Relaxed surfaces of Ba2NdBiO6 (P21/c)

Miller indices refer to the conventional cell with roughly a = 6.2 Å, b = 6.2 Å, c = 10.7 Å, beta = 125.2°. A slab's termination, or an adsorbate's site, needn't be the most stable one. Unless it was free, the lattice is the bulk crystal's, which may come from another functional.

A (001) slab (4 Ba, 2 Bi, 2 Nd and 12 O atoms), relaxed in r2SCAN with the first 10 atoms held:
20
Lattice="6.1753 0 0 0 6.2075 0 0 0 22.787" pbc="T T F"
O 6.118 5.737 10.291
Ba 0.086 3.027 10.421
Ba 3.174 6.204 10.397
O 3.031 3.494 10.528
O 1.725 1.477 12.263
O 4.678 1.704 12.259
Bi 3.088 3.05 12.589
Nd 0 6.154 12.589
O 1.498 4.396 12.919
O 4.45 4.624 12.915
O 1.486 4.745 7.983
O 4.67 4.762 8.098
Nd 3.113 3.149 8.237
Bi 0.026 6.153 8.328
O 4.785 1.491 8.404
O 1.515 1.428 8.703
Ba 2.859 0.049 14.599
O 3.21 2.61 14.638
Ba 6.052 2.906 14.588
O 0.318 0.467 14.811

A (001) slab (4 Ba, 2 Bi, 2 Nd and 12 O atoms), relaxed in r2SCAN with the first 10 atoms held:
20
Lattice="6.1753 0 0 0 6.2075 0 0 0 22.787" pbc="T T F"
O 6.118 5.737 9.037
Ba 3.174 6.204 9.143
Ba 0.086 3.027 9.168
O 3.031 3.494 9.274
O 1.725 1.477 11.009
O 4.678 1.704 11.005
Bi 3.088 3.05 11.335
Nd 0 6.154 11.335
O 1.498 4.396 11.665
O 4.45 4.624 11.661
O 1.505 4.75 6.827
O 4.688 4.788 6.761
Nd 3.121 3.153 6.981
Bi 0.023 6.163 7.078
O 1.497 1.446 7.335
O 4.759 1.485 7.322
Ba 2.862 0.045 13.348
Ba 6.078 2.908 13.326
O 3.183 2.607 13.381
O 0.316 0.475 13.557

A (001) slab (4 Ba, 2 Bi, 2 Nd and 12 O atoms), relaxed in r2SCAN with the first 6 atoms held:
20
Lattice="6.1753 0 0 0 6.2075 0 0 0 22.787" pbc="T T F"
O 4.688 4.788 6.746
O 1.505 4.75 6.812
Nd 3.121 3.153 6.966
Bi 0.023 6.163 7.063
O 1.497 1.446 7.319
O 4.759 1.485 7.306
Ba 3.124 6.2 9.025
Ba 0.082 3.065 9.079
O 6.147 5.806 9.069
O 3.078 3.415 9.198
O 1.861 1.376 11.03
O 4.819 1.904 11.123
Bi 3.068 3.091 11.338
Nd 6.117 6.162 11.364
O 1.34 4.282 11.537
O 4.242 4.825 11.578
Ba 2.83 0.121 13.341
Ba 6.052 2.93 13.346
O 3.145 2.727 13.398
O 0.29 0.478 13.57

A (001) slab with H added as an adsorbate (4 Ba, 2 Bi, 1 H, 2 Nd and 12 O atoms, net moment 1 μB), relaxed in r2SCAN with the first 6 atoms held:
21
Lattice="6.1753 0 0 0 6.2075 0 0 0 22.787" pbc="T T F"
O 4.688 4.788 6.746
O 1.505 4.75 6.812
Nd 3.121 3.153 6.966
Bi 0.023 6.163 7.063
O 1.497 1.446 7.319
O 4.759 1.485 7.306
Ba 0.043 3.081 8.817
Ba 3.115 6.201 8.761
O 6.122 5.78 9.127
O 3.219 3.423 9.33
Nd 0.029 0.002 11.243
O 1.613 1.686 11.233
O 4.63 1.689 11.436
Bi 3.137 3.172 11.412
O 1.687 4.673 11.68
O 4.624 4.631 11.838
Ba 3.095 0.188 13.214
Ba 0.141 3.059 13.198
O 2.942 2.813 13.499
O 0.18 0.301 13.836
H 0.106 0.164 14.785

A (001) slab with H added as an adsorbate (4 Ba, 2 Bi, 1 H, 2 Nd and 12 O atoms, net moment 1 μB), relaxed in r2SCAN with the first 6 atoms held:
21
Lattice="6.1753 0 0 0 6.2075 0 0 0 22.787" pbc="T T F"
O 0.316 0.475 6.746
O 3.183 2.607 6.921
Ba 2.862 0.045 6.954
Ba 6.078 2.908 6.976
O 1.498 4.396 8.637
O 4.45 4.624 8.641
Bi 3.088 3.057 8.958
Nd 6.153 6.122 8.954
O 4.686 1.716 9.247
O 1.73 1.47 9.296
Ba 3.215 0.014 11.109
O 3.062 3.462 11.073
Ba 0.111 2.922 11.229
O 6.105 5.812 11.284
O 1.732 1.24 12.916
O 4.593 1.514 13.191
Bi 0.128 6.016 13.347
Nd 3.053 3.292 13.358
O 0.987 4.107 13.443
H 4.086 0.746 13.544
O 4.3 5.137 13.535

A (001) slab with H added as an adsorbate (4 Ba, 2 Bi, 1 H, 2 Nd and 12 O atoms, net moment 1 μB), relaxed in r2SCAN with the first 6 atoms held:
21
Lattice="6.1753 0 0 0 6.2075 0 0 0 22.787" pbc="T T F"
O 4.688 4.788 6.746
O 1.505 4.75 6.812
Nd 3.121 3.153 6.966
Bi 0.023 6.163 7.063
O 1.497 1.446 7.319
O 4.759 1.485 7.306
Ba 3.122 6.194 9.028
Ba 0.074 3.057 9.109
O 6.132 5.795 9.085
O 3.104 3.446 9.172
O 1.9 1.274 11.018
O 4.915 1.942 11.337
Bi 3.075 3.125 11.276
Nd 6.158 6.172 11.412
O 1.282 4.263 11.739
O 4.246 4.928 11.656
Ba 2.861 0.11 13.365
Ba 6.021 2.939 13.514
O 0.388 0.52 13.633
O 3.328 2.752 14.154
H 3.055 2.841 15.074

A (001) slab with H added as an adsorbate (4 Ba, 2 Bi, 1 H, 2 Nd and 12 O atoms, net moment 1 μB), relaxed in r2SCAN with the first 6 atoms held:
21
Lattice="6.1753 0 0 0 6.2075 0 0 0 22.787" pbc="T T F"
O 0.316 0.475 6.746
O 3.183 2.607 6.921
Ba 2.862 0.045 6.954
Ba 6.078 2.908 6.976
O 1.498 4.396 8.637
O 4.45 4.624 8.641
Bi 3.1 3.054 8.952
Nd 6.162 6.133 8.955
O 4.723 1.728 9.222
O 1.763 1.46 9.305
O 3.12 3.468 11.064
Ba 3.228 6.206 11.147
Ba 0.096 3.015 11.179
O 5.954 5.748 11.298
O 1.67 1.293 12.849
O 4.8 1.621 12.988
Nd 3.037 3.05 13.292
Bi 0.056 6.195 13.309
O 1.17 4.376 13.389
O 4.145 5.092 13.785
H 3.607 5.824 14.109

A (001) slab (4 Ba, 2 Bi, 2 Nd and 12 O atoms), relaxed in r2SCAN with the first 6 atoms held:
20
Lattice="6.1753 0 0 0 6.2075 0 0 0 22.787" pbc="T T F"
O 0.316 0.475 6.746
O 3.183 2.607 6.921
Ba 2.862 0.045 6.954
Ba 6.078 2.908 6.976
O 1.498 4.396 8.637
O 4.45 4.624 8.641
Nd 6.147 6.143 8.921
Bi 3.1 3.049 8.962
O 1.802 1.435 9.309
O 4.765 1.778 9.257
O 3.079 3.42 11.11
Ba 0.071 3.043 11.228
O 0.084 5.798 11.201
Ba 3.117 6.188 11.28
O 4.758 1.432 13.033
O 1.496 1.461 13.057
Bi 0.054 6.149 13.193
Nd 3.138 3.124 13.36
O 4.768 4.719 13.444
O 1.563 4.775 13.481
